Relaxed surfaces of LiScMo3O8 (P63mc)

Miller indices refer to the conventional cell with roughly a = 5.7 Å, c = 9.9 Å. A slab's termination, or an adsorbate's site, needn't be the most stable one. Unless it was free, the lattice is the bulk crystal's, which may come from another functional.

A (0001) slab (4 Li, 12 Mo, 32 O and 4 Sc atoms), relaxed in r2SCAN+U with the first 26 atoms held:
52
Lattice="5.7502 0 0 -2.8751 4.9798 0 0 0 34.477" pbc="T T F"
Li 0 3.32 12.489
O 0 0 13.075
O 2.875 0.122 13.335
O 1.543 2.429 13.335
O 4.207 2.429 13.335
Mo 1.268 0.732 14.491
Mo 4.483 0.732 14.491
Mo 2.875 3.516 14.491
O 2.875 1.66 15.52
O 0 1.667 15.66
O -1.431 4.146 15.66
O 1.431 4.146 15.66
Sc 0 3.32 16.949
Li 2.875 1.66 17.528
O 0 0 18.114
O -1.332 2.551 18.374
O 1.332 2.551 18.374
O 0 4.858 18.374
Mo 0 1.464 19.53
Mo -1.607 4.248 19.53
Mo 1.607 4.248 19.53
O 0 3.32 20.559
O 1.444 0.834 20.699
O 4.306 0.834 20.699
O 2.875 3.313 20.699
Sc 2.875 1.66 21.988
Li 2.856 1.691 7.745
O 2.928 4.884 8.023
O -1.375 2.499 8.515
O 1.364 2.516 8.461
O 0.009 4.926 8.517
Mo -1.525 4.211 9.4
Mo 1.584 4.22 9.44
Mo 0.006 1.465 9.456
O 0.004 3.305 10.503
O 1.421 0.801 10.645
O 2.879 3.335 10.615
O 4.341 0.794 10.668
Sc 2.879 1.658 11.88
Li 0 3.32 22.516
O 2.875 4.979 23.134
O 2.875 0.091 23.419
O 1.517 2.443 23.42
O 4.233 2.443 23.42
Mo 1.267 0.731 24.543
Mo 4.482 0.731 24.543
Mo 2.874 3.515 24.543
O 2.874 1.659 25.534
O -0.001 1.578 25.897
O -1.508 4.189 25.897
O 1.507 4.189 25.897
Sc -0.001 3.318 26.622

A (0001) slab (4 Li, 12 Mo, 32 O and 4 Sc atoms), relaxed in r2SCAN+U with the first 26 atoms held:
52
Lattice="5.7502 0 0 -2.8751 4.9798 0 0 0 34.477" pbc="T T F"
Li 0 3.32 12.489
O 0 0 13.075
O 2.875 0.122 13.335
O 1.543 2.429 13.335
O 4.207 2.429 13.335
Mo 1.268 0.732 14.491
Mo 4.483 0.732 14.491
Mo 2.875 3.516 14.491
O 2.875 1.66 15.52
O 0 1.667 15.66
O -1.431 4.146 15.66
O 1.431 4.146 15.66
Sc 0 3.32 16.949
Li 2.875 1.66 17.528
O 0 0 18.114
O -1.332 2.551 18.374
O 1.332 2.551 18.374
O 0 4.858 18.374
Mo 0 1.464 19.53
Mo -1.607 4.248 19.53
Mo 1.607 4.248 19.53
O 0 3.32 20.559
O 1.444 0.834 20.699
O 4.306 0.834 20.699
O 2.875 3.313 20.699
Sc 2.875 1.66 21.988
Li 2.874 1.702 7.716
O 2.875 4.749 8.075
O 0 4.891 8.398
O -1.345 2.435 8.49
O 1.346 2.435 8.491
Mo -1.483 4.156 9.428
Mo 1.475 4.162 9.42
Mo 0 1.363 9.473
O 0 3.22 10.54
O 2.875 3.31 10.556
O 1.442 0.739 10.664
O 4.309 0.74 10.664
Sc 2.875 1.661 11.882
Li 0.001 3.321 22.521
O 0.001 0.001 23.129
O 2.875 0.093 23.414
O 1.518 2.444 23.414
O 4.233 2.444 23.414
Mo 1.268 0.732 24.539
Mo 4.484 0.732 24.539
Mo 2.876 3.517 24.539
O 2.876 1.661 25.526
O 0.001 1.579 25.894
O -1.507 4.191 25.894
O 1.509 4.191 25.893
Sc 0.001 3.32 26.62

A (10-10) slab (6 Li, 18 Mo, 48 O and 6 Sc atoms), relaxed in r2SCAN+U:
78
Lattice="5.7502 0 0 0 10.0777 0 0 0 29.8393" pbc="T T F"
O 0 6.841 6.878
O 2.875 5.945 7.507
O 1.482 3.048 8.182
O 4.268 3.048 8.182
Mo 1.327 6.908 8.219
Mo 4.423 6.908 8.219
Mo 0 2.373 8.926
Sc 2.875 4.253 8.999
O 2.875 8.033 9.015
O 0 8.219 9.008
Li 2.875 0.025 9.317
O 1.548 5.808 9.86
O 4.202 5.808 9.86
O 1.352 0.868 10.027
O 4.398 0.868 10.027
Sc 0 9.527 10.646
O 0 3.036 10.843
O 2.875 3.156 10.769
Li 0 5.021 10.8
Mo 2.875 6.996 10.979
O 1.425 8.173 11.559
O 4.325 8.173 11.559
Mo 1.607 1.955 11.707
Mo 4.143 1.955 11.707
O 0 0.802 12.308
O 2.875 0.552 12.449
O 2.875 5.61 12.44
O 0 5.874 12.542
Mo 1.603 7.034 13.152
Mo 4.147 7.034 13.152
O 1.43 3.145 13.275
O 4.32 3.145 13.275
Mo 2.875 1.989 13.905
Sc 0 4.439 14.082
O 0 8.06 14.069
O 2.875 8.206 14.079
Li 0 10.066 14.079
O 1.334 5.876 14.835
O 4.416 5.876 14.835
O 1.541 0.837 15.004
O 4.209 0.837 15.004
O 2.875 3.021 15.771
O 0 3.167 15.76
Li 2.875 5.027 15.761
Sc 2.875 9.478 15.757
Mo 0 7.028 15.935
O 1.445 8.184 16.564
O 4.305 8.184 16.564
Mo 1.272 1.996 16.687
Mo 4.478 1.996 16.687
O 2.875 0.835 17.297
O 0 0.571 17.399
O 0 5.591 17.391
O 2.875 5.841 17.531
Mo 1.268 6.994 18.132
Mo 4.482 6.994 18.132
O 1.45 3.134 18.28
O 4.3 3.134 18.28
Mo 0 1.957 18.86
O 2.875 8.075 18.997
Li 2.875 10.06 19.04
O 0 8.195 19.07
Sc 2.875 4.488 19.193
O 1.523 5.907 19.813
O 4.227 5.907 19.813
O 1.327 0.769 19.979
O 4.423 0.769 19.979
Li 0 5.063 20.522
O 0 2.994 20.825
O 2.875 3.18 20.831
Sc 0 9.292 20.841
Mo 2.875 7.412 20.913
Mo 1.548 1.869 21.62
Mo 4.202 1.869 21.62
O 1.393 8.087 21.657
O 4.358 8.087 21.657
O 0 0.906 22.332
O 2.875 1.802 22.962

A (11-22) slab (10 Li, 30 Mo, 80 O and 10 Sc atoms), relaxed in r2SCAN+U with the first 52 atoms held:
130
Lattice="9.9596 0 0 0 11.6028 0 0 0 28.3116" pbc="T T F"
Mo 6.443 1.849 11.865
Mo 8.496 7.65 11.865
O 7.531 0.185 12.449
O 8.3 2.742 12.375
O 3.313 2.864 12.444
O 7.409 5.986 12.449
O 6.64 8.544 12.375
O 1.667 8.665 12.444
O 2.551 0.08 12.633
O 2.429 5.882 12.633
Mo 4.248 1.221 12.966
Mo 0.732 7.022 12.966
Sc 1.66 3.984 13.083
Sc 3.32 9.785 13.083
Mo 9.228 1.052 13.261
Mo 5.712 6.854 13.261
Li 8.3 4.486 13.37
Li 6.64 10.288 13.37
O 5.813 2.148 13.698
O 0.834 2.155 13.688
O 4.98 4.995 13.66
O 9.126 7.95 13.698
O 4.146 7.956 13.688
O 0 10.797 13.66
O 0.122 5.222 13.79
O 4.858 11.023 13.79
Mo 1.464 0.424 14.362
Mo 3.516 6.225 14.362
O 3.32 1.318 14.872
O 8.292 1.439 14.942
O 2.429 4.562 14.946
O 1.66 7.119 14.872
O 6.647 7.24 14.942
O 2.551 10.363 14.946
O 7.409 4.457 15.13
O 7.531 10.258 15.13
Mo 5.712 5.597 15.463
Mo 9.228 11.399 15.463
Sc 6.64 2.559 15.581
Sc 8.3 8.361 15.581
Mo 0.732 5.429 15.759
Mo 4.248 11.23 15.759
Li 3.32 3.062 15.867
Li 1.66 8.863 15.867
O 0.834 0.724 16.196
O 5.813 0.73 16.185
O 0 3.57 16.158
O 4.146 6.525 16.196
O 9.126 6.531 16.185
O 4.98 9.372 16.158
O 5.102 3.797 16.287
O 9.837 9.598 16.287
O 1.725 0.082 6.927
O 3.254 5.883 6.927
O 2.632 3.16 7.711
O 2.347 8.962 7.711
Sc 2.945 1.234 8.054
Mo 3.918 4.669 8.081
Sc 2.035 7.035 8.054
Mo 1.062 10.471 8.081
O 9.933 2.322 8.648
O 5.58 5.001 8.644
O 1.091 5.176 8.609
O 5.006 8.124 8.648
O 9.36 10.802 8.644
O 3.889 10.978 8.609
O 4.799 1.767 8.908
O 0.181 7.568 8.908
Mo 1.373 3.388 9.417
Mo 9.366 5.674 9.368
Mo 3.607 9.189 9.417
Mo 5.573 11.475 9.368
O 2.404 1.717 9.994
O 3.298 4.191 9.975
O 2.576 7.518 9.994
O 1.682 9.992 9.975
O 7.391 1.343 10.117
O 8.162 4.376 10.055
O 7.548 7.144 10.117
O 6.777 10.177 10.055
Mo 9.243 2.734 10.42
Mo 5.697 8.535 10.42
Sc 6.416 5.441 10.471
Sc 8.523 11.243 10.471
Mo 4.234 2.446 10.722
Mo 0.746 8.247 10.722
Li 1.673 0.173 10.925
Li 3.307 5.975 10.925
O 5.011 0.547 11.182
O 5.779 3.551 11.163
O 9.929 6.349 11.182
O 9.16 9.353 11.163
O 9.871 0.97 11.269
O 0.787 3.67 11.309
O 5.069 6.772 11.269
O 4.192 9.471 11.309
Mo 8.53 4.789 16.897
Mo 6.409 10.59 16.897
O 7.455 3.098 17.445
O 6.626 5.671 17.443
O 1.694 5.771 17.408
O 7.484 8.9 17.445
O 8.313 11.472 17.443
O 3.286 11.572 17.408
O 2.535 3.014 17.599
O 2.445 8.816 17.599
Mo 0.702 4.089 17.956
Mo 4.278 9.89 17.956
Sc 1.646 1.039 18.21
Li 8.493 1.657 18.151
Mo 5.748 4.005 18.183
Sc 3.334 6.84 18.21
Li 6.446 7.459 18.151
Mo 9.191 9.806 18.183
O 0.198 2.356 18.591
O 4.782 8.158 18.591
O 9.231 5.132 18.719
O 5.708 10.933 18.719
O 4.215 5.176 18.907
O 0.765 10.977 18.907
Mo 3.368 3.376 19.282
Mo 1.612 9.178 19.282
O 5.314 3.092 19.704
O 9.625 8.894 19.704
O 3.035 1.639 19.77
O 1.833 4.348 19.756
O 1.944 7.441 19.77
O 3.147 10.149 19.756
Li 4.223 0.156 19.948
Li 0.757 5.957 19.948

A (10-13) slab (10 Li, 30 Mo, 80 O and 10 Sc atoms), relaxed in r2SCAN+U with the first 53 atoms held:
130
Lattice="5.7502 0 0 2.8751 18.0207 0 0 0 30.5071" pbc="T T F"
Mo 2.875 9.675 12.227
O 4.319 10.851 12.844
O 7.181 10.851 12.844
O 5.75 5.968 13.02
Li 5.75 13.963 12.998
O 2.875 6.215 13.167
O 4.207 15.175 13.201
O 7.293 15.175 13.201
Mo 4.483 17.228 13.211
Mo 7.018 17.228 13.211
O 1.431 1.159 13.304
O 4.319 1.159 13.304
Li 2.875 4.265 13.462
Mo 1.268 7.367 13.785
Mo 4.483 7.367 13.785
Sc 5.75 2.565 13.911
O 2.875 8.712 14.118
O 5.75 8.796 14.23
Sc 5.75 10.887 14.375
O 2.875 12.915 14.412
O 2.875 17.034 14.583
O 1.332 3.999 14.662
O 4.418 3.999 14.662
O 5.75 12.959 14.696
O 5.75 17.107 14.703
Mo 2.875 14.92 14.768
Mo 5.75 5.547 15.012
O 1.444 6.723 15.629
O 4.306 6.723 15.629
O 2.875 1.84 15.805
Li 2.875 9.835 15.783
O 5.75 2.087 15.952
O 4.418 11.047 15.986
O 7.082 11.047 15.986
Mo 4.143 13.1 15.995
Mo 7.358 13.1 15.995
O 4.319 15.051 16.089
O 7.181 15.051 16.089
Li 5.75 0.136 16.247
Mo 1.607 3.239 16.569
Mo 4.143 3.239 16.569
Sc 5.75 16.457 16.696
O 5.75 4.584 16.903
O 2.875 4.668 17.015
Sc 2.875 6.759 17.16
O 5.75 8.786 17.197
O 5.75 12.906 17.367
O 4.418 17.892 17.447
O 7.082 17.892 17.447
O 2.875 8.831 17.481
O 2.875 12.978 17.487
Mo 5.75 10.792 17.553
Mo 2.875 1.419 17.797
O 5.75 5.65 7.41
O 5.75 14.324 7.452
O 2.875 14.655 7.561
Li 2.875 12.748 8.053
O 5.75 17.132 8.177
Mo 4.412 15.629 8.349
Mo 7.088 15.629 8.349
O 5.75 3.099 8.75
O 2.875 16.934 8.668
Sc 2.875 1.019 8.98
Mo 5.75 5.049 9.006
O 2.875 3.046 9.077
O 4.33 12.446 9.203
O 7.17 12.446 9.203
Mo 5.75 13.745 9.437
O 4.351 15.105 10.144
O 7.149 15.105 10.144
O 1.468 5.356 10.224
O 4.282 5.356 10.224
O 2.875 10.07 10.204
Li 2.875 17.991 10.254
O 1.532 1.231 10.397
O 4.218 1.231 10.397
Mo 1.279 3.309 10.373
Mo 4.471 3.309 10.373
O 5.75 10.393 10.488
Li 5.75 8.653 10.951
Mo 4.168 11.489 10.954
Mo 7.333 11.489 10.954
Sc 2.875 6.603 11.223
O 5.75 12.849 11.345
O 2.875 12.901 11.521
Sc 2.875 14.928 11.613
O 5.75 17.077 11.619
O 2.875 3.181 11.773
O 1.549 8.036 11.843
O 4.201 8.036 11.843
O 5.75 3.232 11.865
O 2.875 17.1 11.947
Mo 2.875 1.033 12.024
O 1.425 2.612 18.41
O 4.325 2.612 18.41
Li 5.75 5.641 18.563
O 2.875 15.702 18.564
O 5.75 15.95 18.702
O 1.539 6.908 18.816
O 4.211 6.908 18.816
Mo 4.464 8.993 18.772
Mo 7.036 8.993 18.772
O 4.311 10.906 18.901
O 7.189 10.906 18.901
Li 5.75 14.058 19.286
Mo 4.155 17.069 19.399
Mo 7.346 17.069 19.399
Sc 2.875 12.509 19.473
O 2.875 0.46 19.676
O 5.75 0.501 19.85
Sc 5.75 2.483 19.941
O 2.875 4.656 19.886
O 2.875 8.76 20.137
O 4.148 13.731 20.229
O 7.353 13.731 20.229
O 5.75 4.715 20.291
Mo 2.875 6.673 20.323
O 5.75 8.92 20.323
Mo 2.875 15.25 20.5
O 4.285 16.439 21.176
O 7.216 16.439 21.176
Li 2.875 1.447 21.263
O 1.442 2.794 21.411
O 4.308 2.794 21.411
Mo 1.669 4.613 21.476
Mo 4.081 4.613 21.476
O 1.459 6.698 21.789
O 4.292 6.698 21.789
Sc 5.75 7.887 21.924
O 2.875 4.594 22.96
